Relaxed structures from a DFT study of the gas-phase addition MoO2F2 + CH3OH → Mo(OHCH2O)(OH)F2

They can include metastable forms and fragments. Learned potentials proposed many of the starting structures.

A free molecule (1 C, 2 F, 4 H, 1 Mo and 3 O atoms, triplet), relaxed in ωB97X-D3(BJ):
11
pbc="F F F"
Mo -0.564 -0.92 0.03
F 0.055 -2.372 -0.967
F -1.766 -1.882 1.144
O -1.908 0.212 -0.652
H -2.795 0.046 -0.3
O 0.594 -0.037 1.258
C 1.371 0.789 0.453
H 1.223 1.855 0.693
H 2.437 0.516 0.507
O 0.928 0.522 -0.909
H 0.425 1.271 -1.258

A free molecule (1 C, 2 F, 4 H, 1 Mo and 3 O atoms, singlet), relaxed in ωB97X-D3(BJ):
11
pbc="F F F"
Mo -1.038 0.229 0.261
F -2.79 -0.424 -0.072
F -1.529 1.937 0.801
O -0.644 -1.144 1.493
H -1.337 -1.817 1.571
O -0.106 -0.089 -1.371
C 1.214 0.222 -1.067
H 1.875 -0.655 -1.162
H 1.584 1.064 -1.673
O 1.184 0.669 0.32
H 1.588 0.008 0.9
